Relaxed structures: P63/mmc BN(0001) on P4/mbm RbAlF4(100)

12 cells of BN(0001) on 2 of RbAlF4(100), with [11-20] along [010]; the film is strained by +1.4% and −4.1% in the plane and −0.4% along its normal. The learned potential PET-MAD placed the film on the substrate, for up to three pairs of terminations. DFT then relaxed up to 6 Å on each side of the interface, with the rest of the substrate held and the rest of the film rigid, and the same atoms of each slab alone.

The interface (16 Al, 72 B, 64 F, 72 N and 16 Rb atoms), relaxed in r2SCAN+rVV10:
240
Lattice="5.0745 0 0 0 12.466 0 0 0 53.76" pbc="T T F"
F 3.98 0.006 7.161
F 3.98 6.239 7.161
Rb 4.861 3.125 7.717
Rb 4.861 9.358 7.717
F 2.243 1.668 7.885
F 2.244 4.573 7.88
F 2.243 7.901 7.885
F 2.244 10.806 7.88
Al 2.605 0.004 8.205
Al 2.605 6.237 8.205
F 1.03 0.002 9.194
F 1.03 6.235 9.194
F 3.512 0.002 9.719
F 3.512 6.235 9.719
Rb 2.479 3.118 10.596
Rb 2.479 9.351 10.596
Al 0.009 0.001 10.703
F 5.041 1.76 10.67
F 5.041 4.475 10.664
Al 0.009 6.234 10.703
F 5.041 7.993 10.67
F 5.041 10.708 10.664
F 1.518 0 11.723
F 1.518 6.233 11.723
F 4.064 6.231 12.227
F 4.064 12.464 12.227
Al 2.537 0 13.245
F 2.537 1.762 13.245
Rb 0 3.116 13.245
F 2.537 4.471 13.245
Al 2.537 6.233 13.245
F 2.537 7.995 13.245
Rb 0 9.35 13.245
F 2.537 10.704 13.245
F 1.022 0 14.267
F 1.022 6.233 14.267
F 3.559 0 14.76
F 3.559 6.233 14.76
Al 0 0 15.782
F 0 1.762 15.782
Rb 2.537 3.116 15.782
F 0 4.471 15.782
Al 0 6.233 15.782
F 0 7.995 15.782
Rb 2.537 9.35 15.782
F 0 10.704 15.782
F 1.515 0 16.804
F 1.515 6.233 16.804
F 4.053 0 17.297
F 4.053 6.233 17.297
Al 2.537 0 18.319
F 2.537 1.762 18.319
Rb 0 3.116 18.319
F 2.537 4.471 18.319
Al 2.537 6.233 18.319
F 2.537 7.995 18.319
Rb 0 9.35 18.319
F 2.537 10.704 18.319
F 1.022 0 19.341
F 1.022 6.233 19.341
F 3.559 0 19.835
F 3.559 6.233 19.835
Al 0 0 20.857
F 0 1.762 20.857
Rb 2.537 3.116 20.857
F 0 4.471 20.857
Al 0 6.233 20.857
F 0 7.995 20.857
Rb 2.537 9.35 20.857
F 0 10.704 20.857
F 1.538 12.448 21.849
F 1.521 6.225 21.892
F 4.037 6.223 22.375
F 4.043 12.426 22.367
F 2.546 1.833 23.271
Al 2.537 0.078 23.387
Al 2.545 6.279 23.421
F 2.513 8.044 23.351
Rb 5.01 9.337 23.406
Rb 5.029 3.114 23.462
F 2.487 4.537 23.529
F 2.447 10.798 23.562
F 0.949 0.267 24.332
F 0.996 6.385 24.452
F 3.58 0.234 24.877
F 3.598 6.394 24.913
F 4.637 10.678 25.843
Al 0.069 12.326 25.813
Al 0.068 6.087 25.927
F 4.635 4.432 25.962
Rb 2.346 9.15 26.19
Rb 2.336 2.922 26.548
F 4.871 1.358 26.617
F 4.85 7.655 26.574
F 1.542 11.96 26.638
F 1.435 5.759 26.941
N 1.222 9.6 29.215
N 3.756 9.6 29.229
B 1.221 11.033 29.169
B 3.757 11.029 29.196
N 5.023 11.729 29.188
N 2.492 11.719 29.256
B 5.026 0.666 29.434
B 2.489 8.93 29.434
B 5.027 8.921 29.396
B 2.49 0.657 29.47
N 1.222 1.347 29.597
N 3.757 1.347 29.606
N 2.488 7.563 29.829
N 5.027 7.563 29.825
B 1.217 2.71 30.011
B 3.759 2.711 30.01
B 1.218 6.891 30.011
B 3.759 6.896 30.015
N 2.487 3.387 30.181
N 5.026 3.386 30.198
B 2.487 4.809 30.324
B 5.026 4.808 30.326
N 1.219 5.503 30.343
N 3.756 5.503 30.327
N 1.182 11.13 32.522
N 3.72 11.13 32.522
B 2.451 11.823 32.576
B 4.989 11.824 32.578
N 2.452 0.763 32.794
N 4.989 0.764 32.796
B 1.184 9.732 32.781
B 3.721 9.731 32.782
N 2.452 9.058 32.948
N 4.99 9.059 32.949
B 1.183 1.428 32.994
B 3.72 1.429 32.995
B 2.451 7.681 33.307
B 4.989 7.682 33.307
N 1.182 2.797 33.38
N 3.719 2.797 33.38
B 2.45 3.482 33.484
B 4.988 3.482 33.484
N 1.183 7.008 33.47
N 3.72 7.008 33.469
N 2.45 4.897 33.622
N 4.987 4.898 33.621
B 1.181 5.59 33.595
B 3.719 5.591 33.594
B 2.425 0.438 36.639
B 4.962 0.438 36.639
N 1.156 1.111 36.639
N 3.693 1.111 36.639
B 1.156 2.516 36.639
B 3.693 2.516 36.639
N 2.425 3.189 36.639
N 4.962 3.189 36.639
B 2.425 4.594 36.639
B 4.962 4.594 36.639
N 1.156 5.267 36.639
N 3.693 5.267 36.639
B 1.156 6.671 36.639
B 3.693 6.671 36.639
N 2.425 7.344 36.639
N 4.962 7.344 36.639
B 2.425 8.749 36.639
B 4.962 8.749 36.639
N 1.156 9.422 36.639
N 3.693 9.422 36.639
B 1.156 10.827 36.639
B 3.693 10.827 36.639
N 2.425 11.5 36.639
N 4.962 11.5 36.639
N 2.424 0.443 39.86
N 4.961 0.443 39.86
B 1.155 1.116 39.861
B 3.692 1.116 39.861
N 1.155 2.521 39.86
N 3.693 2.521 39.86
B 2.424 3.194 39.861
B 4.961 3.194 39.861
N 2.424 4.598 39.86
N 4.961 4.598 39.86
B 1.155 5.272 39.861
B 3.692 5.272 39.861
N 1.155 6.676 39.86
N 3.693 6.676 39.86
B 2.424 7.349 39.861
B 4.961 7.349 39.861
N 2.424 8.754 39.86
N 4.961 8.754 39.86
B 1.155 9.427 39.861
B 3.692 9.427 39.861
N 1.155 10.832 39.86
N 3.693 10.832 39.86
B 2.424 11.505 39.861
B 4.961 11.505 39.861
B 2.416 0.401 43.172
B 4.953 0.401 43.172
N 1.147 1.074 43.172
N 3.684 1.074 43.172
B 1.147 2.478 43.172
B 3.684 2.478 43.172
N 2.416 3.151 43.172
N 4.953 3.151 43.172
B 2.416 4.556 43.172
B 4.953 4.556 43.172
N 1.147 5.229 43.172
N 3.684 5.229 43.172
B 1.147 6.634 43.172
B 3.684 6.634 43.172
N 2.416 7.307 43.172
N 4.953 7.307 43.172
B 2.416 8.711 43.172
B 4.953 8.711 43.172
N 1.147 9.384 43.172
N 3.684 9.384 43.172
B 1.147 10.789 43.172
B 3.684 10.789 43.172
N 2.416 11.462 43.172
N 4.953 11.462 43.172
N 2.445 0.463 46.484
N 4.982 0.463 46.484
B 1.177 1.137 46.485
B 3.714 1.137 46.485
N 1.177 2.541 46.484
N 3.714 2.541 46.484
B 2.445 3.214 46.485
B 4.982 3.214 46.485
N 2.445 4.619 46.484
N 4.982 4.619 46.484
B 1.177 5.292 46.485
B 3.714 5.292 46.485
N 1.177 6.696 46.484
N 3.714 6.696 46.484
B 2.445 7.37 46.485
B 4.982 7.37 46.485
N 2.445 8.774 46.484
N 4.982 8.774 46.484
B 1.177 9.447 46.485
B 3.714 9.447 46.485
N 1.177 10.852 46.484
N 3.714 10.852 46.484
B 2.445 11.525 46.485
B 4.982 11.525 46.485

The strained slab of P63/mmc BN(0001) alone (72 B and 72 N atoms), relaxed in r2SCAN+rVV10:
144
Lattice="5.0745 0 0 0 12.466 0 0 0 30.72" pbc="T T F"
N 3.651 9.95 6.635
N 1.114 9.95 6.635
B 1.114 11.38 6.612
B 3.651 11.379 6.612
N 2.383 12.081 6.655
N 4.92 12.081 6.655
B 2.382 9.271 6.811
B 4.92 9.271 6.811
B 2.382 0.999 7.011
B 4.92 0.999 7.011
N 1.114 1.672 7.212
N 3.651 1.672 7.212
N 2.382 7.9 7.216
N 4.92 7.9 7.216
B 1.114 7.234 7.438
B 3.651 7.234 7.438
B 1.114 3.042 7.617
B 3.651 3.042 7.617
N 2.382 3.723 7.79
N 4.92 3.723 7.79
B 2.382 5.152 7.849
B 4.92 5.152 7.849
N 1.114 5.854 7.813
N 3.651 5.854 7.813
N 1.126 10.823 10.096
N 3.663 10.823 10.096
B 2.395 11.52 10.127
B 4.932 11.52 10.127
N 2.395 0.468 10.298
N 4.932 0.468 10.298
B 1.126 9.428 10.395
B 3.663 9.429 10.395
B 1.126 1.14 10.486
B 3.663 1.14 10.485
N 2.394 8.759 10.583
N 4.931 8.759 10.583
N 1.125 2.51 10.873
N 3.662 2.51 10.873
B 2.394 3.192 11.014
B 4.931 3.192 11.014
B 2.393 7.39 10.977
B 4.931 7.39 10.977
N 2.393 4.599 11.233
N 4.931 4.599 11.233
B 1.125 5.296 11.239
B 3.662 5.295 11.239
N 1.125 6.717 11.151
N 3.662 6.717 11.151
B 2.386 0.489 14.284
B 4.923 0.489 14.284
N 1.117 1.162 14.283
N 3.655 1.162 14.283
B 1.117 2.567 14.284
B 3.655 2.567 14.284
N 2.386 3.24 14.283
N 4.923 3.24 14.283
B 2.386 4.644 14.284
B 4.923 4.644 14.284
N 1.117 5.317 14.283
N 3.655 5.317 14.283
B 1.117 6.722 14.284
B 3.655 6.722 14.284
N 2.386 7.395 14.283
N 4.923 7.395 14.283
B 2.386 8.8 14.284
B 4.923 8.8 14.284
N 1.117 9.473 14.283
N 3.655 9.473 14.283
B 1.117 10.877 14.284
B 3.655 10.877 14.284
N 2.386 11.55 14.283
N 4.923 11.55 14.283
N 2.385 0.494 17.505
N 4.923 0.494 17.505
B 1.117 1.167 17.505
B 3.654 1.167 17.505
N 1.117 2.571 17.505
N 3.654 2.571 17.505
B 2.385 3.244 17.505
B 4.922 3.244 17.505
N 2.385 4.649 17.505
N 4.923 4.649 17.505
B 1.117 5.322 17.505
B 3.654 5.322 17.505
N 1.117 6.727 17.505
N 3.654 6.727 17.505
B 2.385 7.4 17.505
B 4.922 7.4 17.505
N 2.385 8.804 17.505
N 4.923 8.804 17.505
B 1.117 9.477 17.505
B 3.654 9.477 17.505
N 1.117 10.882 17.505
N 3.654 10.882 17.505
B 2.385 11.555 17.505
B 4.922 11.555 17.505
B 2.377 0.451 20.817
B 4.914 0.451 20.817
N 1.108 1.124 20.817
N 3.645 1.124 20.817
B 1.108 2.529 20.817
B 3.646 2.529 20.817
N 2.377 3.202 20.817
N 4.914 3.202 20.817
B 2.377 4.606 20.817
B 4.914 4.606 20.817
N 1.108 5.28 20.817
N 3.645 5.28 20.817
B 1.108 6.684 20.817
B 3.646 6.684 20.817
N 2.377 7.357 20.817
N 4.914 7.357 20.817
B 2.377 8.762 20.817
B 4.914 8.762 20.817
N 1.108 9.435 20.817
N 3.645 9.435 20.817
B 1.108 10.839 20.817
B 3.646 10.839 20.817
N 2.377 11.513 20.817
N 4.914 11.513 20.817
N 2.406 0.514 24.128
N 4.944 0.514 24.128
B 1.138 1.187 24.13
B 3.675 1.187 24.13
N 1.138 2.591 24.128
N 3.675 2.591 24.128
B 2.406 3.265 24.13
B 4.944 3.265 24.13
N 2.406 4.669 24.128
N 4.944 4.669 24.128
B 1.138 5.343 24.13
B 3.675 5.343 24.13
N 1.138 6.747 24.128
N 3.675 6.747 24.128
B 2.406 7.42 24.13
B 4.944 7.42 24.13
N 2.406 8.825 24.128
N 4.944 8.825 24.128
B 1.138 9.498 24.13
B 3.675 9.498 24.13
N 1.138 10.902 24.128
N 3.675 10.902 24.128
B 2.406 11.575 24.13
B 4.944 11.575 24.13

The interface (16 Al, 72 B, 64 F, 72 N and 16 Rb atoms), relaxed in r2SCAN+rVV10:
240
Lattice="5.0745 0 0 0 12.466 0 0 0 53.76" pbc="T T F"
F 1.444 0.009 6.875
F 1.444 6.242 6.875
Rb 0.32 3.124 7.762
Rb 0.32 9.357 7.762
F 2.994 1.639 8.044
F 2.988 4.606 8.048
F 2.994 7.872 8.044
F 2.988 10.839 8.048
Al 2.462 0.008 8.265
Al 2.462 6.241 8.265
F 1.054 0.013 9.332
F 1.054 6.246 9.332
F 3.541 0.009 9.798
F 3.541 6.242 9.798
Rb 2.603 3.122 10.721
Rb 2.603 9.355 10.721
Al 5.06 0.004 10.835
F 0.017 1.761 10.794
F 0.018 4.479 10.778
Al 5.06 6.237 10.835
F 0.017 7.994 10.794
F 0.018 10.712 10.778
F 1.51 0 11.855
F 1.51 6.233 11.855
F 4.054 6.23 12.345
F 4.054 12.463 12.345
Al 2.537 0 13.372
F 2.537 1.762 13.372
Rb 0 3.116 13.372
F 2.537 4.471 13.372
Al 2.537 6.233 13.372
F 2.537 7.995 13.372
Rb 0 9.35 13.372
F 2.537 10.704 13.372
F 1.022 0 14.394
F 1.022 6.233 14.394
F 3.559 0 14.887
F 3.559 6.233 14.887
Al 0 0 15.91
F 0 1.762 15.91
Rb 2.537 3.116 15.91
F 0 4.471 15.91
Al 0 6.233 15.91
F 0 7.995 15.91
Rb 2.537 9.35 15.91
F 0 10.704 15.91
F 1.515 0 16.932
F 1.515 6.233 16.932
F 4.053 0 17.425
F 4.053 6.233 17.425
Al 2.537 0 18.447
F 2.537 1.762 18.447
Rb 0 3.116 18.447
F 2.537 4.471 18.447
Al 2.537 6.233 18.447
F 2.537 7.995 18.447
Rb 0 9.35 18.447
F 2.537 10.704 18.447
F 1.022 0 19.469
F 1.022 6.233 19.469
F 3.559 0 19.962
F 3.559 6.233 19.962
Al 0 0 20.984
F 0 1.762 20.984
Rb 2.537 3.116 20.984
F 0 4.471 20.984
Al 0 6.233 20.984
F 0 7.995 20.984
Rb 2.537 9.35 20.984
F 0 10.704 20.984
F 1.517 6.227 22.006
F 1.483 12.389 22.069
F 4.027 0.003 22.487
F 4.053 6.26 22.487
F 2.488 1.814 23.41
Al 2.532 6.265 23.519
F 2.534 8.034 23.484
Rb 0.044 9.284 23.538
Al 2.532 0.072 23.562
Rb 0.02 3.051 23.576
F 2.597 4.524 23.593
F 2.634 10.801 23.771
F 1.033 6.318 24.565
F 1.089 0.143 24.7
F 3.708 0.368 24.977
F 3.656 6.41 24.983
F 0.635 4.33 25.974
Al 5.003 5.906 26.034
F 0.38 10.595 25.972
Al 4.945 12.239 26.104
Rb 2.752 9.167 26.46
F 0.455 7.363 26.753
F 0.48 1.141 26.927
Rb 2.8 2.755 26.934
F 3.85 5.374 27.208
F 3.705 11.838 27.242
N 1.48 8.514 29.445
N 4.014 8.514 29.427
B 0.21 7.81 29.467
B 2.747 7.811 29.512
N 0.21 6.402 29.677
N 2.744 6.405 29.701
B 4.016 9.909 29.746
B 1.476 5.729 29.848
B 4.015 5.722 29.824
B 1.477 9.906 29.76
N 0.21 10.577 29.94
N 2.747 10.573 29.95
N 1.478 4.34 30.19
N 4.015 4.341 30.199
B 0.208 3.666 30.371
B 2.748 3.671 30.379
B 0.209 11.941 30.351
B 2.749 11.94 30.351
N 1.479 0.147 30.539
N 4.016 0.146 30.55
B 1.477 1.566 30.649
N 2.747 2.266 30.636
B 4.017 1.565 30.654
N 0.209 2.267 30.653
N 0.228 8.236 32.862
N 2.766 8.236 32.862
B 0.228 6.818 32.985
B 2.765 6.818 32.985
B 1.497 8.921 32.986
B 4.034 8.921 32.987
N 1.497 6.133 33.099
N 4.034 6.134 33.101
N 1.497 10.305 33.312
N 4.034 10.305 33.312
B 1.497 4.76 33.469
B 4.035 4.76 33.469
B 0.229 10.972 33.505
B 2.766 10.972 33.505
N 0.229 4.091 33.653
N 2.766 4.09 33.652
B 1.498 0.575 33.916
B 4.035 0.575 33.916
B 0.229 2.686 33.881
B 2.766 2.686 33.881
N 0.229 12.35 33.851
N 2.767 12.35 33.851
N 1.498 1.997 33.961
N 4.035 1.997 33.961
N 1.499 0.445 36.971
N 4.036 0.445 36.971
B 1.499 1.849 36.971
B 4.036 1.849 36.971
N 0.23 2.522 36.971
N 2.768 2.522 36.971
B 0.23 3.927 36.971
B 2.768 3.927 36.971
N 1.499 4.6 36.971
N 4.036 4.6 36.971
B 1.499 6.005 36.971
B 4.036 6.005 36.971
N 0.23 6.678 36.971
N 2.768 6.678 36.971
B 0.23 8.082 36.971
B 2.768 8.082 36.971
N 1.499 8.755 36.971
N 4.036 8.755 36.971
B 1.499 10.16 36.971
B 4.036 10.16 36.971
N 0.23 10.833 36.971
N 2.768 10.833 36.971
B 0.23 12.238 36.971
B 2.768 12.238 36.971
B 1.498 0.45 40.193
B 4.035 0.45 40.193
N 1.498 1.854 40.193
N 4.035 1.854 40.193
B 0.23 2.527 40.193
B 2.767 2.527 40.193
N 0.23 3.932 40.193
N 2.767 3.932 40.193
B 1.498 4.605 40.193
B 4.035 4.605 40.193
N 1.498 6.01 40.193
N 4.035 6.01 40.193
B 0.23 6.683 40.193
B 2.767 6.683 40.193
N 0.23 8.087 40.193
N 2.767 8.087 40.193
B 1.498 8.76 40.193
B 4.035 8.76 40.193
N 1.498 10.165 40.193
N 4.035 10.165 40.193
B 0.23 10.838 40.193
B 2.767 10.838 40.193
N 0.23 12.242 40.193
N 2.767 12.242 40.193
N 1.49 0.407 43.505
N 4.027 0.407 43.505
B 1.49 1.812 43.504
B 4.027 1.812 43.504
N 0.221 2.485 43.505
N 2.758 2.485 43.505
B 0.221 3.889 43.504
B 2.759 3.889 43.504
N 1.49 4.562 43.505
N 4.027 4.562 43.505
B 1.49 5.967 43.504
B 4.027 5.967 43.504
N 0.221 6.64 43.505
N 2.758 6.64 43.505
B 0.221 8.045 43.504
B 2.759 8.045 43.504
N 1.49 8.718 43.505
N 4.027 8.718 43.505
B 1.49 10.122 43.504
B 4.027 10.122 43.504
N 0.221 10.796 43.505
N 2.758 10.796 43.505
B 0.221 12.2 43.504
B 2.759 12.2 43.504
B 1.519 0.47 46.818
B 4.056 0.47 46.818
N 1.519 1.874 46.816
N 4.057 1.874 46.816
B 0.251 2.548 46.818
B 2.788 2.548 46.818
N 0.251 3.952 46.816
N 2.788 3.952 46.816
B 1.519 4.625 46.818
B 4.056 4.625 46.818
N 1.519 6.03 46.816
N 4.057 6.03 46.816
B 0.251 6.703 46.818
B 2.788 6.703 46.818
N 0.251 8.107 46.816
N 2.788 8.107 46.816
B 1.519 8.781 46.818
B 4.056 8.781 46.818
N 1.519 10.185 46.816
N 4.057 10.185 46.816
B 0.251 10.858 46.818
B 2.788 10.858 46.818
N 0.251 12.263 46.816
N 2.788 12.263 46.816
